Relaxed structures: F-43m SiC(110) on F-43m InAs(110)

6 cells of SiC(110) on 3 of InAs(110), with [1-11] along [1-1-2]; the film is strained by −1.1% and −1.1% in the plane and +0.4% along its normal. The learned potential PET-MAD placed the film on the substrate, for up to three pairs of terminations. DFT then relaxed up to 6 Å on each side of the interface, with the rest of the substrate held and the rest of the film rigid, and the same atoms of each slab alone.

The interface (33 As, 72 C, 33 In and 72 Si atoms), relaxed in r2SCAN+rVV10:
210
Lattice="4.3047 6.0877 0 -8.6093 6.0877 0 0 0 53.76" pbc="T T F"
As -2.147 1.722 6.544
As -6.452 7.81 6.544
As -2.147 7.81 6.544
In 0.003 0.433 7.276
In -4.302 6.521 7.276
In 0.003 6.521 7.276
In -2.143 3.034 8.855
In -6.447 9.122 8.855
In -2.143 9.122 8.855
As -4.296 4.554 8.978
As 0.009 4.554 8.978
As -4.296 10.642 8.978
In 0.003 0.021 11.13
As -2.148 1.553 11.071
In -4.301 6.109 11.13
In 0.003 6.109 11.13
As -6.453 7.641 11.071
As -2.148 7.641 11.071
In -2.152 3.044 13.247
In 2.152 3.044 13.247
As -4.305 4.566 13.247
As 0 4.566 13.247
In -2.152 9.132 13.247
As -4.305 10.653 13.247
In 0 0 15.399
As -2.152 1.522 15.399
In -4.305 6.088 15.399
In 0 6.088 15.399
As -6.457 7.61 15.399
As -2.152 7.61 15.399
In -2.152 3.044 17.552
In 2.152 3.044 17.552
As -4.305 4.566 17.552
As 0 4.566 17.552
In -2.152 9.132 17.552
As -4.305 10.653 17.552
In 0 0 19.704
As -2.152 1.522 19.704
In -4.305 6.088 19.704
In 0 6.088 19.704
As -6.457 7.61 19.704
As -2.152 7.61 19.704
In -2.152 3.044 21.856
In 2.152 3.044 21.856
As -4.305 4.566 21.856
As 0 4.566 21.856
In -2.152 9.132 21.856
As -4.305 10.653 21.856
As -2.137 1.521 23.968
In -4.251 6.092 24.013
In 0.029 6.072 23.979
As -6.433 7.575 23.971
In -4.301 12.17 24.036
As -2.111 7.658 24.067
In 2.014 3.131 26.008
As -0.244 4.458 26.017
In -2.135 9.325 26.137
As -4.204 4.654 26.253
As -4.408 10.665 26.264
In -2.452 2.586 26.401
In 0.763 6.245 27.638
As -6.87 7.557 27.987
In -4.564 6.526 28.125
In -4.582 11.765 28.682
As -2.208 8.373 28.906
As -1.8 3.457 29.039
Si 1.668 2.566 30.082
Si 0.322 6.631 30.139
C -4.346 5.775 30.197
C -1.543 6.995 30.238
C -5.718 10.01 30.186
C -2.831 2.061 30.296
C -0.191 2.96 30.265
Si -5.59 4.396 30.315
Si -2.555 5.405 30.343
C -3.01 11.039 30.299
Si -1.121 1.355 30.386
Si -3.971 9.498 30.369
Si 2.47 4.917 31.732
C 0.666 5.513 31.706
Si -4.77 6.929 31.722
C -6.561 7.521 31.679
Si -0.428 3.979 31.813
Si -7.611 5.977 31.791
C -3.658 8.423 31.836
C -0.804 9.482 31.819
Si -3.282 2.962 31.851
C -2.21 4.483 31.904
C 3.517 6.446 31.883
Si -1.868 7.952 31.851
C -0.06 2.939 33.339
C -4.404 5.964 33.324
Si 0.31 6.472 33.324
Si -6.88 8.497 33.297
Si -4.029 9.5 33.349
C -5.82 10.024 33.325
C -2.948 11.037 33.345
Si -1.146 1.407 33.372
Si -5.468 4.435 33.359
Si -2.596 5.476 33.398
C -1.49 6.97 33.377
C 1.364 8.008 33.366
Si -3.302 2.921 34.906
Si -0.423 3.937 34.891
C -2.227 4.446 34.912
Si 2.443 4.943 34.879
C 0.651 5.462 34.878
Si -7.606 5.96 34.889
C 3.515 6.477 34.903
Si -4.746 6.977 34.881
C -6.536 7.492 34.868
Si -1.861 7.995 34.903
C -3.661 8.501 34.894
C -0.792 9.52 34.898
Si -1.147 1.397 36.436
C -0.074 2.925 36.436
Si -5.452 4.441 36.436
Si -2.582 5.456 36.436
C -4.378 5.969 36.436
Si 0.287 6.47 36.436
C -1.509 6.984 36.436
C 1.361 7.998 36.436
Si -6.887 8.499 36.436
Si -4.017 9.514 36.436
C -5.813 10.028 36.436
C -2.944 11.042 36.436
Si -3.3 2.919 37.981
Si -0.43 3.934 37.981
C -2.226 4.447 37.981
Si 2.44 4.948 37.981
C 0.644 5.462 37.981
Si -7.604 5.963 37.981
C 3.513 6.477 37.981
Si -4.735 6.978 37.981
C -6.531 7.491 37.981
Si -1.865 7.992 37.981
C -3.661 8.506 37.981
C -0.791 9.52 37.981
Si -1.147 1.397 39.526
C -0.074 2.925 39.526
Si -5.452 4.441 39.526
Si -2.582 5.456 39.526
C -4.378 5.969 39.526
Si 0.287 6.47 39.526
C -1.509 6.984 39.526
C 1.361 7.998 39.526
Si -6.887 8.499 39.526
Si -4.017 9.514 39.526
C -5.813 10.028 39.526
C -2.944 11.042 39.526
Si -3.3 2.919 41.07
Si -0.43 3.934 41.07
C -2.226 4.447 41.07
Si 2.44 4.948 41.07
C 0.644 5.462 41.07
Si -7.604 5.963 41.07
C 3.513 6.477 41.07
Si -4.735 6.978 41.07
C -6.531 7.491 41.07
Si -1.865 7.992 41.07
C -3.661 8.506 41.07
C -0.791 9.52 41.07
Si -1.148 1.395 42.614
C -0.073 2.921 42.609
Si -5.452 4.439 42.614
Si -2.583 5.453 42.614
C -4.378 5.965 42.609
Si 0.287 6.468 42.614
C -1.508 6.98 42.609
C 1.362 7.994 42.609
Si -6.887 8.497 42.614
Si -4.018 9.512 42.614
C -5.813 10.023 42.609
C -2.943 11.038 42.609
Si -3.3 2.922 44.134
Si -0.431 3.937 44.134
Si 2.439 4.952 44.134
Si -7.605 5.966 44.134
Si -4.735 6.981 44.134
Si -1.866 7.995 44.134
C -2.227 4.451 44.161
C 0.643 5.465 44.161
C 3.513 6.48 44.161
C -6.531 7.495 44.161
C -3.662 8.509 44.161
C -0.792 9.524 44.161
Si -1.144 1.396 45.746
C -0.062 2.903 45.704
Si -5.449 4.439 45.746
Si -2.579 5.454 45.746
C -4.367 5.947 45.704
Si 0.291 6.469 45.746
C -1.497 6.961 45.704
C 1.373 7.976 45.704
Si -6.884 8.498 45.746
Si -4.014 9.513 45.746
C -5.802 10.005 45.704
C -2.932 11.02 45.704
Si -3.37 3.129 46.994
Si -0.501 4.144 46.994
Si 2.369 5.159 46.994
Si -7.675 6.173 46.994
Si -4.805 7.188 46.994
Si -1.935 8.203 46.994
C -2.214 4.422 47.239
C 0.656 5.437 47.239
C 3.526 6.451 47.239
C -6.518 7.466 47.239
C -3.649 8.48 47.239
C -0.779 9.495 47.239

The strained slab of F-43m SiC(110) alone (72 C and 72 Si atoms), relaxed in r2SCAN+rVV10:
144
Lattice="4.3047 6.0877 0 -8.6093 6.0877 0 0 0 30.24" pbc="T T F"
C -0.059 2.911 6.617
C -4.364 5.954 6.617
C -1.494 6.969 6.617
C 1.375 7.984 6.617
C -5.799 10.013 6.617
C -2.929 11.028 6.617
Si -1.208 1.594 6.856
Si 1.662 2.608 6.857
Si -5.513 4.637 6.856
Si -2.643 5.652 6.856
Si 0.227 6.667 6.856
Si -4.078 9.71 6.857
Si -3.29 2.919 8.115
Si -0.421 3.934 8.115
Si 2.449 4.949 8.115
Si -7.596 5.963 8.115
Si -4.725 6.977 8.115
Si -1.856 7.992 8.114
C -2.21 4.428 8.159
C 0.66 5.443 8.159
C 3.529 6.457 8.159
C -6.514 7.472 8.159
C -3.644 8.486 8.159
C -0.775 9.501 8.159
Si -1.142 1.407 9.727
C -0.069 2.937 9.709
Si -5.447 4.451 9.727
Si -2.577 5.465 9.727
C -4.373 5.98 9.709
Si 0.293 6.48 9.727
C -1.504 6.995 9.709
C 1.367 8.01 9.709
Si -6.882 8.509 9.727
Si -4.011 9.524 9.727
C -5.808 10.039 9.709
C -2.938 11.054 9.709
Si -3.29 2.92 11.254
Si -0.42 3.934 11.254
C -2.216 4.448 11.259
Si 2.449 4.949 11.254
C 0.654 5.463 11.259
Si -7.595 5.963 11.254
C 3.523 6.477 11.259
Si -4.725 6.978 11.254
C -6.521 7.492 11.259
Si -1.855 7.993 11.254
C -3.651 8.506 11.259
C -0.781 9.521 11.26
Si -1.139 1.401 12.802
C -0.065 2.929 12.802
Si -5.443 4.445 12.802
Si -2.573 5.46 12.802
C -4.37 5.973 12.802
Si 0.296 6.474 12.802
C -1.5 6.988 12.802
C 1.37 8.003 12.802
Si -6.878 8.504 12.802
Si -4.008 9.518 12.802
C -5.804 10.032 12.802
C -2.935 11.046 12.802
Si -3.291 2.923 14.347
Si -0.421 3.938 14.347
C -2.217 4.451 14.347
Si 2.449 4.952 14.347
C 0.653 5.466 14.347
Si -7.596 5.967 14.347
C 3.522 6.481 14.347
Si -4.726 6.982 14.347
C -6.522 7.495 14.347
Si -1.856 7.996 14.347
C -3.652 8.51 14.347
C -0.782 9.524 14.347
Si -1.139 1.401 15.892
C -0.065 2.929 15.892
Si -5.443 4.445 15.892
Si -2.573 5.46 15.892
C -4.37 5.973 15.892
Si 0.296 6.474 15.892
C -1.5 6.988 15.892
C 1.37 8.003 15.892
Si -6.878 8.504 15.892
Si -4.008 9.518 15.892
C -5.804 10.032 15.892
C -2.935 11.046 15.892
Si -3.291 2.923 17.437
Si -0.421 3.938 17.437
C -2.217 4.451 17.437
Si 2.449 4.952 17.437
C 0.653 5.466 17.437
Si -7.596 5.967 17.437
C 3.522 6.481 17.437
Si -4.726 6.982 17.437
C -6.522 7.495 17.437
Si -1.856 7.996 17.437
C -3.652 8.51 17.437
C -0.782 9.524 17.437
Si -1.139 1.399 18.981
C -0.064 2.925 18.976
Si -5.443 4.443 18.981
Si -2.574 5.457 18.981
C -4.369 5.969 18.976
Si 0.296 6.472 18.981
C -1.499 6.984 18.976
C 1.371 7.998 18.976
Si -6.878 8.501 18.981
Si -4.008 9.516 18.981
C -5.804 10.027 18.976
C -2.934 11.042 18.976
Si -3.292 2.926 20.501
Si -0.422 3.941 20.501
C -2.218 4.455 20.527
Si 2.448 4.956 20.501
C 0.652 5.469 20.527
Si -7.596 5.97 20.501
C 3.522 6.484 20.527
Si -4.726 6.985 20.501
C -6.522 7.499 20.527
Si -1.857 8 20.501
C -3.653 8.513 20.527
C -0.783 9.528 20.527
Si -1.135 1.4 22.113
C -0.053 2.907 22.071
Si -5.44 4.444 22.113
Si -2.57 5.458 22.113
C -4.358 5.951 22.071
Si 0.3 6.473 22.113
C -1.488 6.965 22.071
C 1.382 7.98 22.071
Si -6.875 8.502 22.113
Si -4.005 9.517 22.113
C -5.793 10.009 22.071
C -2.923 11.024 22.071
Si -3.361 3.133 23.361
Si -0.492 4.148 23.361
Si 2.378 5.163 23.361
Si -7.666 6.177 23.361
Si -4.796 7.192 23.361
Si -1.926 8.207 23.361
C -2.205 4.426 23.605
C 0.665 5.441 23.605
C 3.535 6.455 23.605
C -6.509 7.47 23.605
C -3.64 8.485 23.605
C -0.77 9.499 23.605
